Relaxed structures from a DFT study of Mo on Ni's site at the 1/2⟨110⟩ edge dislocation in Ni (Fm-3m)

They can include metastable forms and reference structures, such as a clean host or a free molecule. Learned potentials proposed many of the starting structures, and made any amorphous part.

The defect in the dipole's cell (MoNi743, net moment 474.4 μB), relaxed in RPBE with the first 506 atoms held:
744
Lattice="39.1815 0 0 0.065 24.6281 2.177 0 0 8.7077" pbc="T T T"
Ni 5.108 1.244 0.644
Ni 7.734 1.296 0.631
Ni 10.379 1.299 0.629
Ni 13.014 1.258 0.639
Ni 28.683 6.847 0.636
Ni 23.668 6.92 0.636
Ni 26.174 6.865 0.636
Ni 31.193 6.863 0.636
Ni 33.701 6.915 0.635
Ni 21.172 7.009 0.636
Ni 36.202 7.001 0.634
Ni 18.698 7.128 0.649
Ni 38.684 7.111 0.64
Ni 18.248 1.038 0.679
Ni 39.068 1.021 0.682
Ni 2.495 1.144 0.663
Ni 15.633 1.165 0.658
Ni 1.95 7.242 0.672
Ni 16.267 7.271 0.694
Ni 4.35 7.377 0.751
Ni 13.881 7.39 0.792
Ni 6.726 7.414 0.866
Ni 9.112 7.386 0.933
Ni 11.504 7.396 0.901
Ni 17.029 3.124 1.344
Ni 3.725 3.226 1.322
Ni 14.4 3.247 1.309
Ni 6.372 3.305 1.284
Ni 9.052 3.316 1.261
Ni 11.738 3.307 1.273
Ni 22.227 2.881 1.39
Ni 35.106 2.874 1.392
Ni 19.637 2.994 1.37
Ni 37.691 2.981 1.375
Ni 1.107 3.103 1.352
Ni 24.971 8.947 1.364
Ni 27.45 8.913 1.356
Ni 29.931 8.911 1.356
Ni 32.411 8.943 1.363
Ni 22.498 9.021 1.375
Ni 34.887 9.013 1.372
Ni 20.04 9.131 1.393
Ni 37.35 9.117 1.386
Ni 0.614 9.246 1.412
Ni 17.6 9.268 1.424
Ni 3.046 9.382 1.454
Ni 15.171 9.404 1.471
Ni 5.475 9.473 1.51
Ni 12.743 9.474 1.529
Ni 0.458 15.472 1.48
Ni 17.768 15.489 1.479
Ni 2.919 15.581 1.495
Ni 15.308 15.595 1.495
Ni 5.393 15.655 1.505
Ni 7.874 15.692 1.512
Ni 10.355 15.694 1.513
Ni 12.835 15.663 1.506
Ni 7.901 9.487 1.557
Ni 10.321 9.48 1.565
Ni 7.706 5.32 1.839
Ni 10.4 5.315 1.826
Ni 4.979 5.29 1.928
Ni 13.115 5.297 1.888
Ni 18.449 5.08 2.047
Ni 2.304 5.186 2.016
Ni 15.824 5.208 1.991
Ni 26.131 4.813 2.101
Ni 28.675 4.793 2.104
Ni 31.219 4.811 2.102
Ni 23.583 4.872 2.093
Ni 33.765 4.868 2.095
Ni 21.026 4.964 2.076
Ni 36.318 4.956 2.081
Ni 38.884 5.065 2.058
Ni 21.322 11.14 2.126
Ni 36.073 11.129 2.122
Ni 38.519 11.255 2.146
Ni 6.521 23.87 2.143
Ni 9.123 23.899 2.14
Ni 11.729 23.88 2.143
Ni 18.88 11.273 2.152
Ni 1.777 11.389 2.175
Ni 16.441 11.41 2.183
Ni 4.22 11.498 2.208
Ni 13.998 11.509 2.219
Ni 6.668 11.551 2.242
Ni 1.602 17.592 2.234
Ni 16.632 17.608 2.233
Ni 4.101 17.68 2.233
Ni 6.608 17.737 2.232
Ni 11.627 17.743 2.233
Ni 14.134 17.693 2.233
Ni 9.118 17.758 2.233
Ni 19.539 23.582 2.188
Ni 37.903 23.568 2.189
Ni 1.325 23.69 2.171
Ni 16.931 23.709 2.169
Ni 3.924 23.797 2.155
Ni 14.329 23.814 2.152
Ni 9.111 11.559 2.261
Ni 11.552 11.55 2.251
Ni 1.19 1.083 2.85
Ni 16.941 1.103 2.846
Ni 3.801 1.199 2.83
Ni 14.324 1.217 2.825
Ni 6.419 1.277 2.813
Ni 9.055 1.302 2.806
Ni 11.7 1.285 2.81
Ni 29.938 6.85 2.813
Ni 24.92 6.888 2.813
Ni 27.428 6.852 2.813
Ni 32.447 6.885 2.813
Ni 22.418 6.961 2.812
Ni 34.953 6.954 2.812
Ni 19.931 7.065 2.817
Ni 37.446 7.053 2.812
Ni 0.732 7.174 2.829
Ni 17.476 7.196 2.843
Ni 19.554 0.973 2.865
Ni 37.765 0.959 2.868
Ni 3.156 7.313 2.882
Ni 15.07 7.342 2.914
Ni 20.15 13.279 2.883
Ni 37.253 13.266 2.881
Ni 0.512 13.399 2.909
Ni 17.709 13.417 2.911
Ni 2.961 13.516 2.931
Ni 15.26 13.531 2.935
Ni 5.305 19.762 2.947
Ni 7.85 19.805 2.942
Ni 10.393 19.809 2.942
Ni 12.938 19.773 2.947
Ni 5.539 7.412 2.986
Ni 12.693 7.405 3.028
Ni 5.42 13.593 2.951
Ni 7.882 13.627 2.967
Ni 10.342 13.628 2.97
Ni 12.802 13.6 2.956
Ni 0.195 19.583 2.977
Ni 18.051 19.599 2.978
Ni 2.755 19.685 2.958
Ni 15.489 19.701 2.958
Ni 7.917 7.398 3.088
Ni 10.31 7.385 3.107
Ni 7.709 3.316 3.446
Ni 10.396 3.313 3.439
Ni 38.988 3.041 3.541
Ni 18.335 3.058 3.535
Ni 2.413 3.166 3.515
Ni 15.718 3.189 3.505
Ni 5.044 3.275 3.48
Ni 13.074 3.287 3.467
Ni 26.21 8.926 3.536
Ni 28.69 8.908 3.532
Ni 31.171 8.923 3.536
Ni 23.733 8.979 3.546
Ni 33.65 8.973 3.544
Ni 20.934 2.935 3.558
Ni 36.397 2.925 3.561
Ni 21.267 9.072 3.56
Ni 36.121 9.061 3.555
Ni 18.818 9.197 3.583
Ni 38.576 9.179 3.574
Ni 1.832 9.315 3.608
Ni 16.385 9.34 3.623
Ni 18.992 15.424 3.644
Ni 38.416 15.409 3.645
Ni 3.975 21.765 3.647
Ni 6.55 21.832 3.638
Ni 11.697 21.841 3.638
Ni 14.274 21.78 3.647
Ni 9.123 21.859 3.636
Ni 4.26 9.437 3.658
Ni 13.957 9.45 3.677
Ni 6.689 9.487 3.714
Ni 9.111 9.482 3.743
Ni 11.531 9.481 3.729
Ni 1.686 15.53 3.666
Ni 16.54 15.546 3.665
Ni 4.155 15.623 3.677
Ni 14.072 15.634 3.678
Ni 6.633 15.678 3.686
Ni 9.115 15.697 3.69
Ni 11.595 15.683 3.687
Ni 1.394 21.666 3.663
Ni 16.857 21.684 3.663
Ni 9.055 5.318 4.001
Ni 11.751 5.312 4.023
Ni 6.346 5.315 4.052
Ni 14.48 5.262 4.12
Ni 19.742 5.019 4.241
Ni 37.598 5.008 4.248
Ni 0.997 5.125 4.218
Ni 17.145 5.144 4.201
Ni 3.63 5.245 4.156
Ni 24.858 4.838 4.275
Ni 27.404 4.798 4.28
Ni 29.947 4.797 4.28
Ni 32.491 4.835 4.277
Ni 22.306 4.915 4.263
Ni 35.04 4.909 4.266
Ni 22.548 11.086 4.291
Ni 34.847 11.077 4.288
Ni 20.1 11.204 4.315
Ni 37.297 11.19 4.31
Ni 0.557 11.322 4.337
Ni 17.661 11.343 4.344
Ni 2.625 23.747 4.339
Ni 5.222 23.839 4.325
Ni 15.63 23.765 4.337
Ni 7.821 23.89 4.318
Ni 10.426 23.895 4.318
Ni 13.029 23.852 4.323
Ni 2.998 11.449 4.368
Ni 5.444 11.532 4.402
Ni 12.774 11.536 4.413
Ni 15.22 11.467 4.377
Ni 7.89 11.559 4.431
Ni 10.331 11.557 4.436
Ni 0.359 17.538 4.409
Ni 2.849 17.64 4.411
Ni 17.874 17.554 4.407
Ni 5.354 17.713 4.409
Ni 12.881 17.723 4.41
Ni 15.385 17.654 4.41
Ni 7.863 17.752 4.409
Ni 10.373 17.755 4.41
Ni 18.234 23.647 4.355
Ni 39.206 23.63 4.357
Ni 18.248 1.038 5.032
Ni 39.068 1.021 5.036
Ni 2.495 1.144 5.017
Ni 5.109 1.244 4.998
Ni 15.633 1.165 5.012
Ni 7.734 1.296 4.985
Ni 10.379 1.299 4.983
Ni 13.014 1.258 4.993
Ni 28.683 6.847 4.99
Ni 23.668 6.92 4.989
Ni 26.174 6.865 4.99
Ni 31.193 6.863 4.99
Ni 33.701 6.915 4.989
Ni 21.172 7.009 4.99
Ni 36.202 7.001 4.988
Ni 18.698 7.128 5.003
Ni 38.684 7.111 4.994
Ni 1.95 7.242 5.026
Ni 16.267 7.271 5.048
Ni 4.35 7.376 5.105
Ni 13.881 7.39 5.146
Ni 18.93 13.349 5.075
Ni 38.473 13.333 5.073
Ni 1.735 13.461 5.097
Ni 16.486 13.479 5.1
Ni 4.189 13.56 5.118
Ni 6.651 13.615 5.137
Ni 9.112 13.63 5.148
Ni 11.572 13.618 5.142
Ni 14.032 13.571 5.123
Ni 1.477 19.636 5.143
Ni 4.031 19.727 5.128
Ni 14.212 19.741 5.128
Ni 16.768 19.653 5.144
Ni 6.578 19.788 5.12
Ni 9.122 19.812 5.119
Ni 11.665 19.796 5.121
Ni 6.726 7.414 5.22
Ni 9.112 7.386 5.287
Ni 11.504 7.395 5.255
Ni 6.372 3.305 5.638
Ni 9.051 3.316 5.615
Ni 11.738 3.307 5.626
Ni 22.227 2.881 5.744
Ni 35.106 2.874 5.746
Ni 19.637 2.994 5.724
Ni 37.691 2.981 5.728
Ni 1.107 3.103 5.706
Ni 17.029 3.124 5.698
Ni 3.725 3.226 5.675
Ni 14.4 3.247 5.663
Ni 24.971 8.947 5.717
Ni 27.45 8.913 5.71
Ni 29.931 8.911 5.71
Ni 32.411 8.943 5.716
Ni 22.498 9.021 5.729
Ni 34.887 9.013 5.726
Ni 20.04 9.131 5.746
Ni 37.35 9.117 5.739
Ni 0.614 9.246 5.765
Ni 17.6 9.268 5.778
Ni 3.046 9.382 5.808
Ni 15.171 9.404 5.825
Ni 0.458 15.472 5.834
Ni 17.768 15.489 5.833
Ni 2.919 15.581 5.849
Ni 15.308 15.595 5.849
Ni 0.1 21.609 5.85
Ni 18.153 21.625 5.85
Ni 2.686 21.719 5.832
Ni 15.564 21.736 5.831
Ni 5.263 21.803 5.819
Ni 12.985 21.815 5.818
Ni 7.837 21.851 5.813
Ni 10.41 21.855 5.814
Ni 5.475 9.473 5.864
Ni 7.901 9.487 5.911
Ni 10.321 9.48 5.919
Ni 12.743 9.474 5.883
Ni 5.393 15.655 5.858
Ni 7.874 15.692 5.866
Ni 10.355 15.694 5.867
Ni 12.835 15.663 5.86
Ni 7.706 5.32 6.193
Ni 10.4 5.315 6.18
Ni 13.115 5.297 6.241
Ni 15.824 5.208 6.345
Ni 4.98 5.29 6.282
Ni 23.583 4.872 6.447
Ni 33.765 4.868 6.449
Ni 21.026 4.964 6.43
Ni 36.318 4.956 6.435
Ni 18.449 5.08 6.401
Ni 38.884 5.065 6.412
Ni 2.304 5.186 6.37
Ni 26.131 4.813 6.455
Ni 28.675 4.793 6.458
Ni 31.219 4.811 6.456
Ni 21.322 11.14 6.479
Ni 36.073 11.129 6.476
Ni 18.88 11.273 6.506
Ni 38.519 11.255 6.5
Ni 1.777 11.389 6.529
Ni 16.441 11.41 6.537
Ni 19.539 23.582 6.542
Ni 37.903 23.568 6.542
Ni 1.325 23.69 6.525
Ni 16.931 23.709 6.523
Ni 3.924 23.797 6.508
Ni 14.329 23.814 6.506
Ni 6.521 23.87 6.497
Ni 9.123 23.899 6.494
Ni 11.729 23.88 6.496
Ni 4.22 11.498 6.562
Ni 13.998 11.509 6.572
Ni 6.668 11.551 6.596
Ni 9.111 11.559 6.614
Ni 11.552 11.55 6.605
Ni 1.602 17.592 6.588
Ni 16.632 17.608 6.587
Ni 4.101 17.68 6.587
Ni 6.608 17.737 6.586
Ni 11.627 17.743 6.587
Ni 14.134 17.693 6.587
Ni 9.118 17.758 6.587
Ni 19.554 0.973 7.219
Ni 37.765 0.959 7.222
Ni 1.19 1.083 7.204
Ni 16.941 1.103 7.2
Ni 3.801 1.199 7.184
Ni 14.324 1.217 7.179
Ni 6.419 1.277 7.167
Ni 9.056 1.302 7.16
Ni 11.699 1.285 7.164
Ni 29.938 6.85 7.167
Ni 24.92 6.888 7.167
Ni 27.428 6.852 7.167
Ni 32.447 6.885 7.167
Ni 22.418 6.961 7.166
Ni 34.953 6.954 7.166
Ni 19.931 7.065 7.171
Ni 37.446 7.053 7.167
Ni 0.732 7.174 7.183
Ni 17.476 7.196 7.197
Ni 3.156 7.313 7.236
Ni 20.15 13.279 7.237
Ni 37.253 13.266 7.235
Ni 15.07 7.342 7.268
Ni 5.539 7.412 7.34
Ni 0.512 13.399 7.263
Ni 17.709 13.417 7.265
Ni 2.961 13.516 7.285
Ni 15.26 13.531 7.289
Ni 5.42 13.593 7.305
Ni 7.882 13.627 7.321
Ni 10.342 13.628 7.324
Ni 12.802 13.6 7.31
Ni 0.195 19.583 7.331
Ni 18.051 19.599 7.332
Ni 2.755 19.685 7.312
Ni 15.489 19.701 7.312
Ni 5.305 19.762 7.3
Ni 7.85 19.805 7.296
Ni 10.393 19.809 7.296
Ni 12.938 19.773 7.301
Ni 7.917 7.398 7.442
Ni 12.694 7.405 7.382
Ni 10.31 7.385 7.461
Ni 5.044 3.275 7.834
Ni 7.709 3.316 7.8
Ni 10.396 3.314 7.793
Ni 13.074 3.287 7.821
Ni 20.934 2.935 7.912
Ni 36.397 2.925 7.915
Ni 38.988 3.041 7.895
Ni 18.335 3.058 7.889
Ni 2.413 3.167 7.869
Ni 15.718 3.19 7.859
Ni 26.21 8.926 7.89
Ni 28.69 8.908 7.886
Ni 31.171 8.923 7.89
Ni 23.733 8.979 7.9
Ni 33.65 8.973 7.898
Ni 21.267 9.072 7.914
Ni 36.121 9.061 7.909
Ni 18.818 9.197 7.937
Ni 38.576 9.179 7.928
Ni 1.832 9.315 7.962
Ni 16.385 9.34 7.977
Ni 4.26 9.437 8.012
Ni 13.957 9.45 8.031
Ni 18.992 15.424 7.998
Ni 38.416 15.409 7.999
Ni 1.686 15.53 8.02
Ni 16.54 15.546 8.019
Ni 4.155 15.623 8.031
Ni 14.072 15.634 8.032
Ni 6.633 15.678 8.04
Ni 9.115 15.697 8.045
Ni 11.595 15.683 8.042
Ni 1.394 21.666 8.017
Ni 16.857 21.684 8.016
Ni 3.975 21.765 8.001
Ni 6.55 21.832 7.992
Ni 11.697 21.841 7.992
Ni 14.274 21.78 8.001
Ni 9.123 21.859 7.99
Ni 6.689 9.487 8.068
Ni 9.111 9.482 8.098
Ni 11.531 9.481 8.083
Ni 6.346 5.315 8.406
Ni 9.054 5.318 8.355
Ni 11.751 5.312 8.377
Ni 3.63 5.245 8.51
Ni 14.48 5.262 8.474
Ni 24.858 4.838 8.629
Ni 27.404 4.798 8.634
Ni 29.947 4.797 8.635
Ni 32.491 4.835 8.631
Ni 22.306 4.915 8.617
Ni 35.04 4.909 8.62
Ni 19.742 5.019 8.595
Ni 37.598 5.008 8.602
Ni 0.997 5.125 8.572
Ni 17.145 5.144 8.556
Ni 22.548 11.086 8.645
Ni 34.847 11.077 8.642
Ni 20.1 11.204 8.669
Ni 37.297 11.19 8.664
Ni 0.557 11.322 8.691
Ni 17.661 11.343 8.698
Ni 2.998 11.449 8.722
Ni 15.22 11.467 8.731
Ni 18.234 23.647 8.709
Ni 39.206 23.63 8.711
Ni 2.625 23.747 8.694
Ni 5.222 23.839 8.679
Ni 15.63 23.765 8.691
Ni 7.821 23.89 8.672
Ni 10.426 23.895 8.672
Ni 13.029 23.852 8.677
Ni 5.444 11.532 8.757
Ni 12.774 11.536 8.767
Ni 7.89 11.559 8.785
Ni 10.331 11.557 8.79
Ni 0.359 17.538 8.763
Ni 2.85 17.64 8.765
Ni 17.874 17.554 8.761
Ni 5.354 17.713 8.763
Ni 12.881 17.723 8.764
Ni 15.385 17.654 8.764
Ni 7.863 17.752 8.763
Ni 10.373 17.755 8.764
Ni 18.93 13.349 9.429
Ni 38.473 13.333 9.427
Ni 1.735 13.461 9.452
Ni 16.486 13.479 9.454
Ni 4.189 13.56 9.472
Ni 6.651 13.615 9.491
Ni 9.112 13.63 9.502
Ni 11.572 13.618 9.496
Ni 14.032 13.571 9.477
Ni 1.477 19.636 9.497
Ni 4.031 19.727 9.482
Ni 14.212 19.741 9.482
Ni 16.768 19.653 9.498
Ni 6.578 19.788 9.475
Ni 9.121 19.812 9.473
Ni 11.665 19.796 9.475
Ni 0.1 21.609 10.204
Ni 18.153 21.625 10.204
Ni 2.686 21.719 10.186
Ni 15.564 21.736 10.185
Ni 5.263 21.803 10.173
Ni 12.985 21.815 10.173
Ni 7.837 21.851 10.168
Ni 10.41 21.855 10.168
Ni 26.059 0.732 0.722
Ni 28.664 0.708 0.724
Ni 31.268 0.73 0.722
Ni 23.459 0.803 0.713
Ni 33.866 0.797 0.714
Ni 20.857 0.911 0.698
Ni 36.464 0.901 0.699
Ni 25.066 15.131 1.349
Ni 24.806 2.799 1.402
Ni 27.382 2.753 1.407
Ni 29.955 2.752 1.407
Ni 32.529 2.795 1.403
Ni 32.338 15.123 1.354
Ni 22.639 15.216 1.406
Ni 34.765 15.209 1.409
Ni 37.196 15.343 1.453
Ni 20.211 15.355 1.451
Ni 28.703 17.207 1.904
Ni 26.317 17.194 1.984
Ni 31.088 17.183 1.993
Ni 23.774 11.041 2.103
Ni 26.234 10.987 2.084
Ni 28.695 10.971 2.076
Ni 31.157 10.983 2.084
Ni 33.618 11.034 2.102
Ni 23.941 17.224 2.098
Ni 33.464 17.217 2.109
Ni 35.861 17.347 2.191
Ni 21.548 17.355 2.185
Ni 19.109 17.492 2.223
Ni 38.304 17.478 2.226
Ni 27.403 23.311 2.233
Ni 30.05 23.309 2.232
Ni 24.772 23.355 2.224
Ni 32.678 23.35 2.223
Ni 35.294 23.448 2.207
Ni 22.152 23.456 2.208
Ni 27.478 13.042 2.79
Ni 29.92 13.039 2.791
Ni 25.032 13.069 2.815
Ni 32.367 13.062 2.816
Ni 27.36 0.714 2.9
Ni 29.968 0.713 2.9
Ni 24.753 0.769 2.899
Ni 32.574 0.765 2.9
Ni 35.166 0.846 2.884
Ni 22.157 0.854 2.883
Ni 34.813 13.142 2.85
Ni 22.588 13.151 2.85
Ni 20.632 19.478 3.012
Ni 36.801 19.466 3.008
Ni 34.175 19.347 3.07
Ni 23.266 19.355 3.08
Ni 26.017 19.29 3.187
Mo 28.721 19.278 3.229
Ni 31.427 19.282 3.179
Ni 26.28 15.113 3.499
Ni 28.701 15.109 3.483
Ni 31.124 15.106 3.502
Ni 28.669 2.746 3.585
Ni 23.517 2.836 3.574
Ni 26.095 2.771 3.583
Ni 31.242 2.768 3.583
Ni 33.817 2.831 3.576
Ni 23.853 15.162 3.555
Ni 33.552 15.155 3.559
Ni 21.426 15.283 3.607
Ni 35.98 15.274 3.61
Ni 24.7 21.325 3.745
Ni 32.745 21.32 3.742
Ni 22.062 21.433 3.713
Ni 35.378 21.425 3.711
Ni 37.985 21.55 3.684
Ni 19.451 21.564 3.685
Ni 27.368 21.301 3.779
Ni 30.081 21.297 3.778
Ni 27.498 17.204 4.132
Ni 29.908 17.197 4.138
Ni 25.122 17.192 4.215
Ni 32.282 17.181 4.227
Ni 25.004 11.009 4.27
Ni 27.464 10.976 4.255
Ni 29.925 10.974 4.255
Ni 32.388 11.004 4.269
Ni 22.747 17.281 4.325
Ni 34.66 17.275 4.333
Ni 20.334 17.426 4.387
Ni 37.078 17.414 4.39
Ni 26.065 23.345 4.414
Ni 28.727 23.31 4.413
Ni 31.386 23.342 4.413
Ni 23.459 23.401 4.393
Ni 33.989 23.395 4.392
Ni 20.844 23.519 4.375
Ni 36.6 23.508 4.375
Ni 28.699 13.039 4.965
Ni 31.142 13.047 4.979
Ni 23.81 13.103 5.01
Ni 26.256 13.053 4.978
Ni 33.59 13.096 5.011
Ni 21.368 13.212 5.044
Ni 36.033 13.201 5.043
Ni 26.06 0.731 5.076
Ni 28.665 0.707 5.073
Ni 31.268 0.728 5.076
Ni 23.457 0.804 5.07
Ni 33.868 0.799 5.07
Ni 20.856 0.911 5.052
Ni 36.465 0.901 5.053
Ni 21.949 19.414 5.219
Ni 35.488 19.405 5.212
Ni 19.338 19.54 5.17
Ni 38.091 19.525 5.168
Ni 24.634 19.314 5.305
Ni 32.813 19.307 5.294
Ni 27.352 19.291 5.403
Ni 30.093 19.286 5.401
Ni 25.068 15.131 5.703
Ni 27.492 15.112 5.668
Ni 29.91 15.106 5.67
Ni 32.336 15.123 5.707
Ni 24.807 2.797 5.756
Ni 27.382 2.752 5.761
Ni 29.955 2.751 5.761
Ni 32.529 2.793 5.757
Ni 22.64 15.216 5.76
Ni 34.765 15.209 5.763
Ni 37.195 15.343 5.806
Ni 20.211 15.355 5.805
Ni 26.021 21.306 5.945
Ni 31.426 21.3 5.942
Ni 23.377 21.374 5.906
Ni 34.066 21.368 5.903
Ni 20.755 21.498 5.875
Ni 36.683 21.487 5.873
Ni 28.725 21.287 5.958
Ni 26.312 17.2 6.339
Ni 28.703 17.212 6.284
Ni 31.093 17.189 6.349
Ni 26.234 10.988 6.438
Ni 28.695 10.971 6.43
Ni 31.157 10.984 6.438
Ni 23.774 11.041 6.457
Ni 33.618 11.034 6.455
Ni 23.939 17.224 6.452
Ni 33.466 17.218 6.462
Ni 35.861 17.346 6.545
Ni 21.547 17.354 6.539
Ni 19.109 17.493 6.577
Ni 38.304 17.478 6.58
Ni 27.4 23.306 6.582
Ni 30.053 23.303 6.582
Ni 24.765 23.36 6.582
Ni 32.684 23.355 6.581
Ni 35.295 23.449 6.561
Ni 22.151 23.457 6.561
Ni 27.478 13.042 7.146
Ni 29.92 13.039 7.147
Ni 24.76 0.76 7.25
Ni 35.165 0.846 7.239
Ni 22.158 0.854 7.238
Ni 25.033 13.071 7.169
Ni 32.366 13.065 7.17
Ni 34.812 13.142 7.204
Ni 22.588 13.151 7.204
Ni 27.362 0.711 7.254
Ni 29.966 0.71 7.254
Ni 32.566 0.756 7.25
Ni 34.157 19.35 7.428
Ni 23.286 19.357 7.438
Ni 20.637 19.478 7.367
Ni 36.795 19.466 7.363
Ni 25.973 19.293 7.539
Ni 31.474 19.285 7.531
Ni 28.722 19.282 7.57
Ni 28.701 15.114 7.839
Ni 28.669 2.746 7.938
Ni 23.518 2.835 7.928
Ni 26.095 2.769 7.936
Ni 31.242 2.767 7.937
Ni 33.816 2.83 7.929
Ni 26.28 15.118 7.856
Ni 31.124 15.11 7.86
Ni 23.853 15.163 7.909
Ni 33.551 15.156 7.913
Ni 21.426 15.283 7.961
Ni 35.979 15.274 7.964
Ni 37.985 21.549 8.038
Ni 19.451 21.563 8.038
Ni 24.698 21.33 8.105
Ni 27.377 21.284 8.122
Ni 30.073 21.28 8.12
Ni 32.747 21.324 8.101
Ni 22.063 21.433 8.066
Ni 35.377 21.425 8.064
Ni 27.504 17.208 8.463
Ni 29.902 17.201 8.468
Ni 25.004 11.009 8.624
Ni 27.464 10.976 8.608
Ni 29.925 10.973 8.609
Ni 32.388 11.004 8.623
Ni 25.127 17.196 8.571
Ni 32.277 17.186 8.583
Ni 22.748 17.281 8.679
Ni 34.658 17.276 8.687
Ni 20.334 17.426 8.74
Ni 37.077 17.415 8.744
Ni 28.727 23.31 8.749
Ni 23.459 23.402 8.75
Ni 33.989 23.396 8.749
Ni 20.845 23.518 8.728
Ni 36.599 23.507 8.729
Ni 26.087 23.323 8.761
Ni 31.365 23.319 8.76
Ni 26.254 13.049 9.331
Ni 28.699 13.039 9.318
Ni 31.144 13.044 9.332
Ni 23.809 13.104 9.363
Ni 33.59 13.096 9.364
Ni 21.368 13.211 9.398
Ni 36.033 13.201 9.397
Ni 19.338 19.54 9.523
Ni 38.092 19.525 9.52
Ni 21.948 19.414 9.571
Ni 35.488 19.405 9.565
Ni 24.636 19.313 9.675
Ni 27.371 19.283 9.726
Ni 30.074 19.278 9.723
Ni 32.81 19.305 9.664
Ni 27.488 15.107 10.018
Ni 29.915 15.102 10.02
Ni 20.754 21.498 10.228
Ni 36.684 21.487 10.227
Ni 26.036 21.297 10.291
Ni 28.725 21.29 10.308
Ni 31.412 21.291 10.288
Ni 23.377 21.373 10.262
Ni 34.066 21.367 10.259
